Relaxed crystal structures

NbI2Cl3 (Pmmn), relaxed in rev-vdW-DF2:
{"group": "Pmmn", "origin": 2, "cell": {"a": 7.967, "b": 8.26, "c": 6.66}, "sites": [["Nb", "2a", 0.25, 0.25, 0.1593], ["I", "4e", 0.25, 0.5226, 0.3678], ["Cl", "2a", 0.25, 0.25, 0.8161], ["Cl", "4f", 0.5432, 0.25, 0.1545]]}

ICl (P21/c), relaxed in rev-vdW-DF2:
{"group": "P2_1/c", "cell": {"a": 12.347, "b": 4.309, "c": 11.829, "beta": 121.8}, "sites": [["I", "4e", 0.1874, 0.3773, 0.5761], ["I", "4e", 0.2956, 0.6302, 0.4284], ["Cl", "4e", 0.0916, 0.144, 0.7076], ["Cl", "4e", 0.4741, 0.8625, 0.6261]]}

ICl (P21/c), relaxed in HSE06+D3:
{"group": "P2_1/c", "cell": {"a": 12.389, "b": 4.286, "c": 11.614, "beta": 120.51}, "sites": [["I", "4e", 0.1832, 0.368, 0.5773], ["I", "4e", 0.2923, 0.6241, 0.4276], ["Cl", "4e", 0.0903, 0.1444, 0.7073], ["Cl", "4e", 0.4636, 0.8447, 0.6203]]}

CsICl2 (R-3m), relaxed in rev-vdW-DF2:
{"group": "R-3m", "cell": {"a": 6.241, "c": 12.328}, "sites": [["Cs", "3a", 0, 0, 0], ["I", "3b", 0, 0, 0.5], ["Cl", "6c", 0, 0, 0.2913]]}

ICl3 (P-1), relaxed in rev-vdW-DF2:
{"group": "P-1", "cell": {"a": 5.696, "b": 10.935, "c": 5.46, "alpha": 132.03, "beta": 75.53, "gamma": 106.95}, "sites": [["I", "2i", -0.0095, 0.1871, 0.015], ["Cl", "2i", 0.2885, 0.9631, 0.7374], ["Cl", "2i", 0.2564, 0.3027, 0.7705], ["Cl", "2i", 0.6984, 0.3743, 0.2799]]}

CICl3 (R3m), relaxed in rev-vdW-DF2:
{"group": "R3m", "cell": {"a": 9.302, "c": 6.187}, "sites": [["C", "3a", 0, 0, 0], ["I", "3a", 0, 0, 0.3544], ["Cl", "9b", 0.1043, 0.8957, 0.9051]]}

IBr3Cl2 (C2/c), relaxed in rev-vdW-DF2:
{"group": "C2/c", "cell": {"a": 15.1, "b": 8.48, "c": 7.95, "beta": 124.49}, "sites": [["I", "4a", 0, 0, 0], ["Br", "4e", 0, 0.2218, 0.25], ["Br", "8f", 0.2319, 0.0632, 0.1574], ["Cl", "8f", 0.4033, 1.0957, 0.2642]]}

IBr3Cl2 (C2/c), no spin, relaxed in rev-vdW-DF2:
{"group": "C2/c", "cell": {"a": 13.351, "b": 8.345, "c": 7.944, "beta": 89.8}, "sites": [["I", "4a", 0, 0, 0], ["Br", "4e", 0, 0.2244, 0.25], ["Br", "8f", 0.235, 0.1871, 0.2627], ["Cl", "8f", 0.3898, 0.112, 0.31]]}

IBr5Cl4 (I4), relaxed in rev-vdW-DF2:
{"group": "I4", "cell": {"a": 11.235, "c": 5.521}, "sites": [["I", "2a", 0, 0, 0.5], ["Br", "2a", 0, 0, 0.9885], ["Br", "8c", 0.2638, 0.1241, 0.37], ["Cl", "8c", 0.4332, 0.1665, 0.1714]]}

IBrCl (P-1), relaxed in rev-vdW-DF2:
{"group": "P-1", "cell": {"a": 4.187, "b": 6.489, "c": 9.864, "alpha": 64.86, "beta": 121, "gamma": 95.51}, "sites": [["I", "2i", 0.077, 0.2519, 0.2433], ["Br", "2i", -0.032, 0.2232, 0.9319], ["Cl", "2i", 0.1603, 0.2854, 0.493]]}

(SCl2)(I2) (P2/c), relaxed in rev-vdW-DF2:
{"group": "P2/c", "cell": {"a": 6.838, "b": 4.355, "c": 11.246, "beta": 92.52}, "sites": [["S", "2f", 0.5, 0.2828, 0.25], ["I", "4g", 0.1517, 0.0841, 0.0809], ["Cl", "4g", 0.6399, 0.5662, 0.1337]]}

(SCl2)(I2) (C2/c), relaxed in rev-vdW-DF2:
{"group": "C2/c", "cell": {"a": 15.416, "b": 4.411, "c": 10.126, "beta": 97.24}, "sites": [["S", "4e", 0, 0.9919, 0.25], ["I", "8f", 0.2428, 0.3968, 0.1217], ["Cl", "8f", 0.0435, 0.2829, 0.4012]]}

(SCl2)2(I2) (C2/m), relaxed in rev-vdW-DF2:
{"group": "C2/m", "cell": {"a": 12.244, "b": 9.779, "c": 4.179, "beta": 94.22}, "sites": [["I", "4i", 0.1111, 0, 0.1158], ["S", "4i", 0.3569, 0, 0.3715], ["Cl", "8j", 0.3693, 0.1692, 0.6635]]}

(S2Cl2)(I2) (C2/c), relaxed in rev-vdW-DF2:
{"group": "C2/c", "cell": {"a": 11.843, "b": 4.812, "c": 18.489, "beta": 123.64}, "sites": [["S", "8f", 0.9205, 0.6179, 0.254], ["I", "8f", 0.9953, 0.879, 0.4309], ["Cl", "8f", 0.7849, 0.9332, 0.1731]]}

(S2Cl2)(I2) (C2/c), relaxed in rev-vdW-DF2:
{"group": "C2/c", "cell": {"a": 20.055, "b": 4.912, "c": 9.009, "beta": 112.05}, "sites": [["S", "8f", 0.0516, 0.0554, 0.3084], ["I", "8f", 0.249, 0.5723, 0.3765], ["Cl", "8f", 0.0786, 0.3498, 0.4949]]}

ICl2F (P6122), relaxed in rev-vdW-DF2:
{"group": "P6_122", "cell": {"a": 6.956, "c": 15.744}, "sites": [["I", "6a", 0.4399, 0, 0], ["F", "6b", 0.1319, 0.2638, 0.25], ["Cl", "12c", 0.7284, 0.1167, 0.1037]]}

IBrCl (P-1), relaxed in HSE06+D3:
{"group": "P-1", "cell": {"a": 4.193, "b": 6.487, "c": 10.067, "alpha": 64.6, "beta": 121.08, "gamma": 92.54}, "sites": [["I", "2i", 0.0608, 0.259, 0.2398], ["Br", "2i", -0.0257, 0.2084, 0.9367], ["Cl", "2i", 0.1267, 0.3035, 0.4708]]}

IBrCl (P21/c), relaxed in rev-vdW-DF2:
{"group": "P2_1/c", "cell": {"a": 8.062, "b": 4.214, "c": 12.3, "beta": 111.98}, "sites": [["I", "4e", 0.2555, 0.1476, 0.8619], ["Br", "4e", 0.9353, 0.8937, 0.891], ["Cl", "4e", 0.5379, 0.3586, 0.8707]]}

IBrCl (P21/c), relaxed in rev-vdW-DF2:
{"group": "P2_1/c", "cell": {"a": 4.151, "b": 8.26, "c": 14.114, "beta": 123.03}, "sites": [["I", "4e", 1.0062, 0.318, 0.2463], ["Br", "4e", -0.0126, 0.1095, 0.0554], ["Cl", "4e", 0.5952, 0.5635, 0.1352]]}
